Relaxed structures from a DFT study of these cases:
- the etch reaction NiCl2(s) + 2 CO(g) → NiCl2(CO)2(g) of bulk NiCl2 (R-3m)
- a top Ni atom (originally bonded to 5 Cl) carrying 1 CO on NiCl2(10-14)
- a top Ni atom (originally bonded to 5 Cl) carrying 2 CO on NiCl2(10-14)
- the reaction Ni* + 2 Cl* + 2 CO(g) → Ni vacancy + NiCl2(CO)2(g) at a top Ni atom (originally bonded to 5 Cl) on NiCl2(10-14)
- the reaction Ni* + 2 Cl* → Ni vacancy + NiCl2(g) at a top Ni atom (originally bonded to 5 Cl) on NiCl2(10-14)
- the reaction Ni(CO)2* + 2 Cl* → Ni vacancy + NiCl2(CO)2(g) at a top Ni atom (originally bonded to 5 Cl) on NiCl2(10-14)
- the reaction Ni(CO)* + CO(g) → Ni(CO)2* at a top Ni atom (originally bonded to 5 Cl) on NiCl2(10-14)

They can include metastable forms and reference structures, such as a clean host or a free molecule. Learned potentials proposed many of the starting structures, and made any amorphous part.

A slab (C2Cl48Ni24O2, net moment 46 μB), relaxed in r2SCAN+rVV10 with the first 18 atoms held:
76
Lattice="12.4831 0 0 -4.6805 11.5724 0 0 0 27.5" pbc="T T F"
Cl 9.55 1.821 6
Cl 6.689 3.749 6
Cl 3.828 5.678 6
Cl 0.968 7.607 6
Cl -1.893 9.536 6
Cl 7.73 11.464 6
Cl 4.924 1.132 6.312
Cl 2.064 3.06 6.312
Cl -0.797 4.989 6.312
Cl 8.825 6.918 6.312
Cl 5.965 8.847 6.312
Cl 3.104 10.775 6.312
Ni 7.295 1.563 6.384
Ni 4.435 3.492 6.384
Ni 1.574 5.42 6.384
Ni -1.287 7.349 6.384
Ni 8.336 9.278 6.384
Ni 5.475 11.207 6.384
Cl 2.518 0.637 8.748
Ni 4.868 1.043 8.71
Cl 7.222 1.454 8.702
Ni 1.996 2.972 8.721
Cl 4.363 3.379 8.701
Ni -0.856 4.902 8.74
Cl 1.506 5.316 8.702
Cl 6.408 6.429 8.747
Ni 8.768 6.822 8.721
Cl -1.358 7.246 8.702
Cl 3.551 8.356 8.748
Ni 5.903 8.762 8.71
Cl 8.258 9.168 8.701
Cl 0.695 10.282 8.747
Ni 3.048 10.691 8.713
Cl 5.401 11.098 8.702
Cl -0.34 2.584 8.771
Cl 9.284 4.511 8.772
Ni 2.47 0.573 11.124
Cl 4.826 0.963 11.108
Cl 1.967 2.889 11.106
Cl -0.885 4.859 11.142
Ni 6.366 6.361 11.125
Cl 8.702 6.765 11.105
Ni 3.5 8.285 11.128
Cl 5.846 8.692 11.108
Ni 0.648 10.208 11.128
Cl 2.993 10.611 11.107
Cl 0.112 0.151 11.162
Cl 9.771 2.15 11.178
Ni -0.429 2.513 11.189
Cl 6.86 4.018 11.164
Ni 9.252 4.402 11.189
Cl 4.001 5.943 11.161
Cl 1.144 7.868 11.162
Cl -1.709 9.795 11.16
Ni 0.098 0.095 13.456
Cl 2.468 0.461 13.546
Ni 6.815 3.983 13.459
Ni 3.93 5.844 13.473
Cl 6.263 6.318 13.548
Ni 1.071 7.758 13.474
Ni -1.776 9.694 13.474
Cl -0.258 2.377 13.594
Cl 9.063 4.513 13.594
Cl 3.433 8.203 13.553
Cl 0.597 10.117 13.553
Cl 7.407 1.634 13.845
Cl 5.493 11.332 13.838
Cl 4.591 3.654 13.894
Cl 1.687 5.576 13.885
Cl -1.183 7.514 13.885
Cl 8.429 9.484 13.893
Ni 9.386 1.571 14.831
C 10.81 1.386 15.848
C 8.696 2.827 15.852
O 11.644 1.205 16.592
O 8.227 3.539 16.597

A slab (C2Cl48Ni24O2, net moment 46 μB), relaxed in r2SCAN+rVV10 with the first 18 atoms held:
76
Lattice="12.4831 0 0 -4.6805 11.5724 0 0 0 27.5" pbc="T T F"
Cl 9.55 1.821 6
Cl 6.689 3.749 6
Cl 3.828 5.678 6
Cl 0.968 7.607 6
Cl -1.893 9.536 6
Cl 7.73 11.464 6
Cl 4.924 1.132 6.312
Cl 2.064 3.06 6.312
Cl -0.797 4.989 6.312
Cl 8.825 6.918 6.312
Cl 5.965 8.847 6.312
Cl 3.104 10.775 6.312
Ni 7.295 1.563 6.384
Ni 4.435 3.492 6.384
Ni 1.574 5.42 6.384
Ni -1.287 7.349 6.384
Ni 8.336 9.278 6.384
Ni 5.475 11.207 6.384
Ni 4.872 1.055 8.709
Cl 7.23 1.459 8.697
Ni 2.008 2.988 8.732
Cl 4.379 3.394 8.696
Cl 1.509 5.33 8.698
Ni 8.775 6.827 8.73
Cl -1.357 7.259 8.701
Cl 3.548 8.345 8.736
Ni 5.907 8.75 8.695
Cl 8.26 9.179 8.7
Cl 0.678 10.288 8.747
Ni 3.04 10.686 8.687
Cl 5.401 11.097 8.702
Cl 2.515 0.652 8.808
Cl -0.33 2.584 8.833
Cl 9.293 4.51 8.827
Ni -0.851 4.91 8.751
Cl 6.425 6.412 8.761
Cl 4.881 1.006 11.098
Cl 2.027 2.963 11.108
Cl -0.857 4.92 11.14
Ni 6.394 6.383 11.149
Cl 8.725 6.815 11.109
Ni 3.51 8.29 11.115
Cl 5.859 8.69 11.065
Ni 0.655 10.239 11.132
Cl 2.983 10.618 11.053
Ni 2.531 0.655 11.198
Cl 4.025 5.963 11.208
Cl 1.149 7.897 11.197
Cl 9.8 2.184 11.309
Ni -0.373 2.585 11.26
Cl 6.904 4.054 11.305
Ni 9.287 4.463 11.27
Cl -1.694 9.872 11.272
Cl 0.185 0.229 11.443
O 5.137 10.846 13.04
Ni 3.985 5.934 13.529
Ni 1.118 7.839 13.519
Cl 2.689 0.677 13.631
Cl -0.204 2.628 13.597
Ni 6.925 4.161 13.621
Cl 9.167 4.687 13.645
Cl 6.316 6.465 13.576
Cl 3.473 8.276 13.552
Ni -1.659 9.852 13.59
Cl 0.707 10.213 13.569
C 9.637 0.195 13.661
Ni 0.39 0.426 13.793
Cl 1.738 5.665 13.944
Cl 4.677 3.792 14.026
Cl -1.12 7.649 13.985
Cl -3.892 9.755 14.162
Cl 7.454 1.955 14.306
Ni 9.555 1.553 14.822
Cl 11.262 0.513 15.753
C 9.637 2.896 16.038
O 9.716 3.677 16.845

A slab (C2Cl48Ni24O2, net moment 46 μB), relaxed in r2SCAN+rVV10 with the first 18 atoms held:
76
Lattice="12.4831 0 0 -4.6805 11.5724 0 0 0 27.5" pbc="T T F"
Cl 9.55 1.821 6
Cl 6.689 3.749 6
Cl 3.828 5.678 6
Cl 0.968 7.607 6
Cl -1.893 9.536 6
Cl 7.73 11.464 6
Cl 4.924 1.132 6.312
Cl 2.064 3.06 6.312
Cl -0.797 4.989 6.312
Cl 8.825 6.918 6.312
Cl 5.965 8.847 6.312
Cl 3.104 10.775 6.312
Ni 7.295 1.563 6.384
Ni 4.435 3.492 6.384
Ni 1.574 5.42 6.384
Ni -1.287 7.349 6.384
Ni 8.336 9.278 6.384
Ni 5.475 11.207 6.384
Cl 2.517 0.637 8.749
Ni 4.868 1.043 8.711
Cl 7.222 1.454 8.702
Ni 1.996 2.972 8.721
Cl 4.363 3.379 8.701
Ni -0.856 4.902 8.739
Cl 1.505 5.315 8.703
Cl 6.408 6.43 8.748
Ni 8.769 6.822 8.721
Cl -1.358 7.246 8.702
Cl 3.55 8.357 8.748
Ni 5.904 8.762 8.71
Cl 8.259 9.169 8.701
Cl 0.694 10.283 8.749
Ni 3.047 10.692 8.713
Cl 5.402 11.098 8.702
Cl -0.34 2.584 8.77
Cl 9.285 4.511 8.771
Ni 2.47 0.573 11.125
Cl 4.826 0.964 11.109
Cl 1.966 2.89 11.106
Cl -0.885 4.857 11.141
Ni 6.367 6.362 11.124
Cl 8.703 6.765 11.105
Ni 3.5 8.286 11.128
Cl 5.846 8.693 11.108
Ni 0.647 10.209 11.128
Cl 2.994 10.611 11.107
Cl 0.112 0.152 11.163
Cl 9.771 2.149 11.178
Ni -0.429 2.512 11.187
Cl 6.86 4.018 11.163
Ni 9.252 4.402 11.189
Cl 4 5.945 11.162
Cl 1.144 7.868 11.163
Cl -1.71 9.795 11.162
Ni 0.098 0.096 13.457
Cl 2.47 0.462 13.547
Ni 6.815 3.984 13.457
Ni 3.932 5.844 13.474
Cl 6.264 6.32 13.547
Ni 1.07 7.759 13.475
Ni -1.777 9.693 13.475
Cl -0.259 2.378 13.596
Cl 9.063 4.512 13.594
Cl 3.433 8.204 13.553
Cl 0.598 10.117 13.553
Cl 7.41 1.629 13.84
Cl 5.496 11.334 13.841
Cl 4.592 3.654 13.896
Cl 1.688 5.577 13.885
Cl -1.183 7.513 13.888
Cl 8.429 9.484 13.896
Ni 9.386 1.573 14.828
C 10.808 1.393 15.85
C 8.691 2.832 15.842
O 11.638 1.213 16.598
O 8.215 3.54 16.587

A slab (C2Cl48Ni24O2, net moment 48 μB), relaxed in r2SCAN+rVV10 with the first 18 atoms held:
76
Lattice="12.4831 0 0 -4.6805 11.5724 0 0 0 27.5" pbc="T T F"
Cl 9.55 1.821 6
Cl 6.689 3.749 6
Cl 3.828 5.678 6
Cl 0.968 7.607 6
Cl -1.893 9.536 6
Cl 7.73 11.464 6
Cl 4.924 1.132 6.312
Cl 2.064 3.06 6.312
Cl -0.797 4.989 6.312
Cl 8.825 6.918 6.312
Cl 5.965 8.847 6.312
Cl 3.104 10.775 6.312
Ni 7.295 1.563 6.384
Ni 4.435 3.492 6.384
Ni 1.574 5.42 6.384
Ni -1.287 7.349 6.384
Ni 8.336 9.278 6.384
Ni 5.475 11.207 6.384
Cl 2.518 0.648 8.743
Ni 4.87 1.049 8.71
Cl 7.229 1.464 8.704
Ni 2.007 2.976 8.717
Cl 4.371 3.388 8.702
Ni -0.863 4.897 8.727
Cl 1.502 5.312 8.698
Ni 8.764 6.824 8.734
Cl -1.363 7.237 8.7
Cl 3.557 8.364 8.745
Ni 5.907 8.759 8.719
Cl 8.262 9.17 8.7
Cl 0.697 10.29 8.735
Ni 3.048 10.693 8.707
Cl 5.404 11.107 8.7
Cl -0.349 2.572 8.774
Cl 9.267 4.494 8.806
Cl 6.42 6.424 8.791
Ni 2.483 0.578 11.129
Cl 4.828 0.968 11.095
Cl 1.987 2.91 11.102
Cl -0.873 4.847 11.112
Cl 8.728 6.793 11.125
Cl 1.146 7.876 11.133
Ni 3.505 8.302 11.133
Cl 5.853 8.728 11.103
Cl -1.714 9.805 11.137
Ni 0.638 10.207 11.117
Cl 2.989 10.625 11.095
Cl 0.131 0.179 11.175
Ni -0.362 2.524 11.169
Ni 9.247 4.456 11.213
Cl 4.021 5.985 11.172
Ni 6.379 6.402 11.196
Cl 9.777 2.107 11.313
Cl 6.892 4.064 11.386
Ni 0.126 0.072 13.487
Cl 2.467 0.481 13.542
Ni 3.913 5.913 13.486
Ni 1.044 7.753 13.451
Cl 3.404 8.25 13.546
Ni -1.782 9.674 13.455
Cl 0.56 10.087 13.536
O 6.913 1.028 13.573
Cl -0.308 2.452 13.579
Cl 9.268 4.451 13.562
Cl 6.28 6.481 13.599
C 7.914 1.52 13.718
Ni 9.79 2.089 13.771
Cl 4.527 3.761 13.835
Ni 6.812 4.242 13.826
Cl 1.661 5.593 13.849
Cl -1.208 7.48 13.82
Cl 8.466 9.446 13.863
Cl 5.697 11.361 13.909
C 9.96 2.28 15.728
Cl 7.171 3.452 15.854
O 10.247 2.306 16.814

A slab (C2Cl48Ni24O2, net moment 48 μB), relaxed in r2SCAN+rVV10 with the first 18 atoms held:
76
Lattice="12.4831 0 0 -4.6805 11.5724 0 0 0 27.5" pbc="T T F"
Cl 9.55 1.821 6
Cl 6.689 3.749 6
Cl 3.828 5.678 6
Cl 0.968 7.607 6
Cl -1.893 9.536 6
Cl 7.73 11.464 6
Cl 4.924 1.132 6.312
Cl 2.064 3.06 6.312
Cl -0.797 4.989 6.312
Cl 8.825 6.918 6.312
Cl 5.965 8.847 6.312
Cl 3.104 10.775 6.312
Ni 7.295 1.563 6.384
Ni 4.435 3.492 6.384
Ni 1.574 5.42 6.384
Ni -1.287 7.349 6.384
Ni 8.336 9.278 6.384
Ni 5.475 11.207 6.384
Ni 4.861 1.048 8.72
Cl 7.218 1.455 8.697
Ni 2.012 2.987 8.732
Cl 4.375 3.39 8.704
Ni -0.849 4.911 8.716
Cl 1.517 5.329 8.697
Ni 8.776 6.843 8.731
Cl -1.35 7.262 8.697
Ni 5.911 8.757 8.72
Cl 8.265 9.184 8.704
Ni 3.037 10.675 8.687
Cl 5.404 11.094 8.698
Cl 2.501 0.651 8.819
Cl -0.319 2.579 8.78
Cl 9.273 4.529 8.781
Cl 6.428 6.421 8.819
Cl 3.561 8.333 8.758
Cl 0.668 10.283 8.757
Cl 2.994 10.613 11.031
Cl 4.853 1.006 11.111
Cl 9.794 2.184 11.111
Cl 1.99 2.955 11.123
Cl -0.851 4.909 11.082
Cl 8.755 6.811 11.123
Ni 3.529 8.304 11.147
Cl 5.875 8.733 11.111
Ni 0.653 10.243 11.146
Ni 2.493 0.642 11.22
Ni -0.395 2.565 11.184
Ni 9.288 4.454 11.185
Ni 6.422 6.408 11.219
Cl 1.166 7.9 11.23
Cl 4.066 5.979 11.281
Cl -1.703 9.869 11.282
Cl 0.13 0.227 11.463
Cl 6.923 4.063 11.462
O 8.504 0.252 13.491
Cl 2.585 0.671 13.642
Cl -0.278 2.681 13.566
Cl 9.351 4.605 13.566
Ni 4.043 5.987 13.604
Cl 6.414 6.505 13.641
Ni 1.152 7.88 13.553
Cl 3.517 8.331 13.572
Ni -1.687 9.851 13.604
Cl 0.684 10.241 13.572
C 9.122 1.175 13.678
Ni 0.258 0.362 13.844
Ni 7 4.231 13.843
Cl 1.784 5.713 14.01
Cl -1.094 7.654 14.01
Cl 4.724 3.864 14.142
Cl -3.91 9.686 14.142
Ni 10.05 2.562 14.684
Cl 7.717 2.804 15.548
Cl 11.155 0.493 15.552
C 10.77 3.634 16.138
O -1.296 4.253 16.977
